Relaxed structures from a DFT study of TaN adsorbed on N-terminated ε-TaN(10-11)

They can include metastable forms and reference structures, such as a clean host or a free molecule. Learned potentials proposed many of the starting structures, and made any amorphous part.

A slab (49 N and 49 Ta atoms, net moment 0.8 μB), relaxed in rev-vdW-DF2 with the first 56 atoms held:
98
Lattice="10.7408 0 0 0 10.4199 0 0 0 25" pbc="T T F"
N 3.712 1.023 6
N 9.083 3.628 6
N 3.712 6.233 6
N 9.083 8.838 6
Ta 5.541 0 6.553
Ta 0.17 2.605 6.553
Ta 5.541 5.21 6.553
Ta 0.17 7.815 6.553
Ta 2.224 0 6.961
N 7.594 0.559 6.961
Ta 7.594 2.605 6.961
N 2.224 3.164 6.961
Ta 2.224 5.21 6.961
N 7.594 5.769 6.961
Ta 7.594 7.815 6.961
N 2.224 8.374 6.961
Ta 9.648 0 7.369
Ta 4.277 2.605 7.369
Ta 9.648 5.21 7.369
Ta 4.277 7.815 7.369
N 0.735 1.023 7.922
N 6.106 3.628 7.922
N 0.735 6.233 7.922
N 6.106 8.838 7.922
N 5.292 1.023 8.447
N 10.662 3.628 8.447
N 5.292 6.233 8.447
N 10.662 8.838 8.447
Ta 7.12 0 9
Ta 1.75 2.605 9
Ta 7.12 5.21 9
Ta 1.75 7.815 9
Ta 3.803 0 9.408
N 9.174 0.559 9.408
Ta 9.174 2.605 9.408
N 3.803 3.164 9.408
Ta 3.803 5.21 9.408
N 9.174 5.769 9.408
Ta 9.174 7.815 9.408
N 3.803 8.374 9.408
Ta 0.486 0 9.816
Ta 5.857 2.605 9.816
Ta 0.486 5.21 9.816
Ta 5.857 7.815 9.816
N 2.315 1.023 10.369
N 7.685 3.628 10.369
N 2.315 6.233 10.369
N 7.685 8.838 10.369
N 6.872 1.023 10.894
N 1.501 3.628 10.894
N 6.872 6.233 10.894
N 1.501 8.838 10.894
Ta 8.7 0 11.447
Ta 3.33 2.605 11.447
Ta 8.7 5.21 11.447
Ta 3.33 7.815 11.447
N 0.017 0.56 11.839
Ta 5.397 5.185 11.85
N 5.379 8.366 11.841
Ta 0.017 2.601 11.857
N 5.382 3.147 11.863
N 0.016 5.774 11.863
Ta 0.032 7.81 11.871
Ta 5.385 10.411 11.855
Ta 7.435 2.611 12.267
Ta 2.068 5.212 12.274
Ta 7.431 7.809 12.262
Ta 2.066 10.412 12.273
N 3.894 1.024 12.8
N 9.271 3.633 12.803
N 3.911 6.217 12.783
N 9.256 8.834 12.79
N 8.399 1.015 13.328
N 3.043 3.606 13.342
N 8.423 6.223 13.346
N 3.066 8.792 13.324
Ta 10.259 0.051 13.868
Ta 4.979 2.585 13.942
Ta 10.349 5.254 13.944
Ta 4.991 7.789 13.902
N 1.586 0.607 14.317
Ta 1.49 2.651 14.302
N 7 3.181 14.328
Ta 6.88 5.195 14.271
N 1.655 5.806 14.345
N 6.997 8.366 14.334
Ta 6.875 10.386 14.261
Ta 1.591 7.807 14.392
Ta 9.1 2.647 14.608
Ta 3.737 5.229 14.594
Ta 9.069 7.877 14.59
Ta 3.747 10.356 14.675
N 5.398 0.926 15.165
N 0 3.635 15.161
N 5.385 6.182 15.154
N 10.685 8.891 15.336
N 2.677 9.128 15.996
Ta 1.146 10.205 16.146

A slab (49 N and 49 Ta atoms), relaxed in rev-vdW-DF2 with the first 56 atoms held:
98
Lattice="10.7408 0 0 0 10.4199 0 0 0 25" pbc="T T F"
N 3.712 1.023 6
N 9.083 3.628 6
N 3.712 6.233 6
N 9.083 8.838 6
Ta 5.541 0 6.553
Ta 0.17 2.605 6.553
Ta 5.541 5.21 6.553
Ta 0.17 7.815 6.553
Ta 2.224 0 6.961
N 7.594 0.559 6.961
Ta 7.594 2.605 6.961
N 2.224 3.164 6.961
Ta 2.224 5.21 6.961
N 7.594 5.769 6.961
Ta 7.594 7.815 6.961
N 2.224 8.374 6.961
Ta 9.648 0 7.369
Ta 4.277 2.605 7.369
Ta 9.648 5.21 7.369
Ta 4.277 7.815 7.369
N 0.735 1.023 7.922
N 6.106 3.628 7.922
N 0.735 6.233 7.922
N 6.106 8.838 7.922
N 5.292 1.023 8.447
N 10.662 3.628 8.447
N 5.292 6.233 8.447
N 10.662 8.838 8.447
Ta 7.12 0 9
Ta 1.75 2.605 9
Ta 7.12 5.21 9
Ta 1.75 7.815 9
Ta 3.803 0 9.408
N 9.174 0.559 9.408
Ta 9.174 2.605 9.408
N 3.803 3.164 9.408
Ta 3.803 5.21 9.408
N 9.174 5.769 9.408
Ta 9.174 7.815 9.408
N 3.803 8.374 9.408
Ta 0.486 0 9.816
Ta 5.857 2.605 9.816
Ta 0.486 5.21 9.816
Ta 5.857 7.815 9.816
N 2.315 1.023 10.369
N 7.685 3.628 10.369
N 2.315 6.233 10.369
N 7.685 8.838 10.369
N 6.872 1.023 10.894
N 1.501 3.628 10.894
N 6.872 6.233 10.894
N 1.501 8.838 10.894
Ta 8.7 0 11.447
Ta 3.33 2.605 11.447
Ta 8.7 5.21 11.447
Ta 3.33 7.815 11.447
Ta 5.392 5.205 11.85
N 0.018 5.787 11.799
Ta 5.386 10.414 11.846
N 0.01 0.543 11.869
Ta 0.03 2.583 11.862
N 5.381 3.165 11.858
Ta 0.008 7.817 11.862
N 5.386 8.373 11.857
Ta 7.438 2.601 12.264
Ta 2.084 5.201 12.256
Ta 7.445 7.824 12.275
Ta 2.06 10.415 12.268
N 3.895 1.02 12.79
N 9.285 3.615 12.804
N 3.921 6.234 12.792
N 9.25 8.839 12.824
N 3.03 3.583 13.346
N 8.427 6.191 13.318
N 3.036 8.815 13.343
N 8.416 1.002 13.376
Ta 10.413 5.193 13.838
Ta 4.96 2.642 13.926
Ta 4.99 7.826 13.946
Ta 10.336 10.383 13.95
Ta 6.841 0.01 14.256
N 1.611 0.582 14.322
Ta 1.471 2.599 14.303
N 6.981 3.208 14.298
N 1.675 5.797 14.306
Ta 1.48 7.808 14.266
N 6.978 8.433 14.288
Ta 6.964 5.234 14.47
Ta 3.713 0.045 14.594
Ta 9.006 2.713 14.643
Ta 3.753 5.245 14.598
Ta 9.011 7.662 14.724
N 5.356 0.99 15.156
N 5.337 6.217 15.193
N 10.704 8.723 15.164
N 0.039 3.656 15.317
N 8.136 6.299 16.006
Ta 9.47 4.989 16.32

A slab (49 N and 49 Ta atoms), relaxed in rev-vdW-DF2 with the first 56 atoms held:
98
Lattice="10.7408 0 0 0 10.4199 0 0 0 25" pbc="T T F"
N 3.712 1.023 6
N 9.083 3.628 6
N 3.712 6.233 6
N 9.083 8.838 6
Ta 5.541 0 6.553
Ta 0.17 2.605 6.553
Ta 5.541 5.21 6.553
Ta 0.17 7.815 6.553
Ta 2.224 0 6.961
N 7.594 0.559 6.961
Ta 7.594 2.605 6.961
N 2.224 3.164 6.961
Ta 2.224 5.21 6.961
N 7.594 5.769 6.961
Ta 7.594 7.815 6.961
N 2.224 8.374 6.961
Ta 9.648 0 7.369
Ta 4.277 2.605 7.369
Ta 9.648 5.21 7.369
Ta 4.277 7.815 7.369
N 0.735 1.023 7.922
N 6.106 3.628 7.922
N 0.735 6.233 7.922
N 6.106 8.838 7.922
N 5.292 1.023 8.447
N 10.662 3.628 8.447
N 5.292 6.233 8.447
N 10.662 8.838 8.447
Ta 7.12 0 9
Ta 1.75 2.605 9
Ta 7.12 5.21 9
Ta 1.75 7.815 9
Ta 3.803 0 9.408
N 9.174 0.559 9.408
Ta 9.174 2.605 9.408
N 3.803 3.164 9.408
Ta 3.803 5.21 9.408
N 9.174 5.769 9.408
Ta 9.174 7.815 9.408
N 3.803 8.374 9.408
Ta 0.486 0 9.816
Ta 5.857 2.605 9.816
Ta 0.486 5.21 9.816
Ta 5.857 7.815 9.816
N 2.315 1.023 10.369
N 7.685 3.628 10.369
N 2.315 6.233 10.369
N 7.685 8.838 10.369
N 6.872 1.023 10.894
N 1.501 3.628 10.894
N 6.872 6.233 10.894
N 1.501 8.838 10.894
Ta 8.7 0 11.447
Ta 3.33 2.605 11.447
Ta 8.7 5.21 11.447
Ta 3.33 7.815 11.447
Ta 0.032 2.578 11.849
N 5.39 3.164 11.848
N 5.376 8.377 11.839
N 0.021 0.538 11.87
Ta 5.396 5.202 11.864
N 0.011 5.767 11.854
Ta 0.008 7.812 11.863
Ta 5.387 10.419 11.859
Ta 2.083 0.01 12.287
Ta 7.453 2.607 12.263
Ta 2.061 5.208 12.268
Ta 7.441 7.792 12.254
N 3.901 1.034 12.809
N 9.297 3.615 12.785
N 3.886 6.225 12.786
N 9.253 8.842 12.805
N 8.419 0.997 13.343
N 3.053 3.616 13.341
N 8.449 6.199 13.351
N 3.025 8.812 13.368
Ta 4.989 2.653 13.917
Ta 10.358 5.193 13.931
Ta 4.899 7.819 13.866
Ta 10.357 10.402 13.944
N 6.945 8.378 14.224
Ta 6.875 0.018 14.289
N 1.648 0.585 14.339
Ta 1.514 2.59 14.273
N 7.045 3.198 14.315
Ta 6.917 5.196 14.288
N 1.633 5.779 14.339
Ta 1.457 7.789 14.27
Ta 9.108 2.636 14.594
Ta 3.743 5.234 14.596
Ta 3.779 0.016 14.669
Ta 9.024 7.795 14.694
N 5.429 1.085 15.119
N 0.019 3.565 15.163
N 10.721 8.756 15.166
N 5.411 6.201 15.341
N 4.823 8.959 15.714
Ta 6.346 7.792 16.113

A slab (49 N and 49 Ta atoms), relaxed in rev-vdW-DF2 with the first 56 atoms held:
98
Lattice="10.7408 0 0 0 10.4199 0 0 0 25" pbc="T T F"
N 3.712 1.023 6
N 9.083 3.628 6
N 3.712 6.233 6
N 9.083 8.838 6
Ta 5.541 0 6.553
Ta 0.17 2.605 6.553
Ta 5.541 5.21 6.553
Ta 0.17 7.815 6.553
Ta 2.224 0 6.961
N 7.594 0.559 6.961
Ta 7.594 2.605 6.961
N 2.224 3.164 6.961
Ta 2.224 5.21 6.961
N 7.594 5.769 6.961
Ta 7.594 7.815 6.961
N 2.224 8.374 6.961
Ta 9.648 0 7.369
Ta 4.277 2.605 7.369
Ta 9.648 5.21 7.369
Ta 4.277 7.815 7.369
N 0.735 1.023 7.922
N 6.106 3.628 7.922
N 0.735 6.233 7.922
N 6.106 8.838 7.922
N 5.292 1.023 8.447
N 10.662 3.628 8.447
N 5.292 6.233 8.447
N 10.662 8.838 8.447
Ta 7.12 0 9
Ta 1.75 2.605 9
Ta 7.12 5.21 9
Ta 1.75 7.815 9
Ta 3.803 0 9.408
N 9.174 0.559 9.408
Ta 9.174 2.605 9.408
N 3.803 3.164 9.408
Ta 3.803 5.21 9.408
N 9.174 5.769 9.408
Ta 9.174 7.815 9.408
N 3.803 8.374 9.408
Ta 0.486 0 9.816
Ta 5.857 2.605 9.816
Ta 0.486 5.21 9.816
Ta 5.857 7.815 9.816
N 2.315 1.023 10.369
N 7.685 3.628 10.369
N 2.315 6.233 10.369
N 7.685 8.838 10.369
N 6.872 1.023 10.894
N 1.501 3.628 10.894
N 6.872 6.233 10.894
N 1.501 8.838 10.894
Ta 8.7 0 11.447
Ta 3.33 2.605 11.447
Ta 8.7 5.21 11.447
Ta 3.33 7.815 11.447
N 5.38 3.166 11.848
Ta 0.021 7.799 11.846
N 0.011 0.555 11.853
Ta 0.018 2.598 11.861
Ta 5.386 5.205 11.861
N 0.016 5.758 11.862
N 5.382 8.37 11.858
Ta 5.396 10.41 11.864
Ta 7.425 2.604 12.277
Ta 2.07 5.217 12.269
Ta 7.443 7.812 12.257
Ta 2.072 10.415 12.253
N 3.921 1.038 12.819
N 9.27 3.626 12.807
N 3.893 6.24 12.796
N 9.275 8.831 12.783
N 8.41 0.99 13.346
N 3.027 3.597 13.346
N 8.424 6.217 13.323
N 3.034 8.807 13.349
Ta 10.325 0.01 13.923
Ta 4.959 2.641 13.923
Ta 10.357 5.218 13.941
Ta 4.967 7.813 13.929
N 1.602 0.564 14.279
Ta 1.506 2.573 14.316
N 6.981 3.21 14.328
Ta 6.886 5.229 14.264
N 1.625 5.808 14.325
Ta 1.485 7.817 14.27
N 7.002 8.383 14.309
Ta 6.892 10.384 14.278
Ta 3.623 0.042 14.621
Ta 9.105 2.631 14.604
Ta 9.089 7.851 14.591
Ta 3.675 5.205 14.668
N 5.391 6.183 15.135
N 0 3.575 15.179
N 10.736 8.8 15.157
N 5.51 0.969 15.392
N 3.98 3.571 15.833
Ta 4.303 1.873 16.561
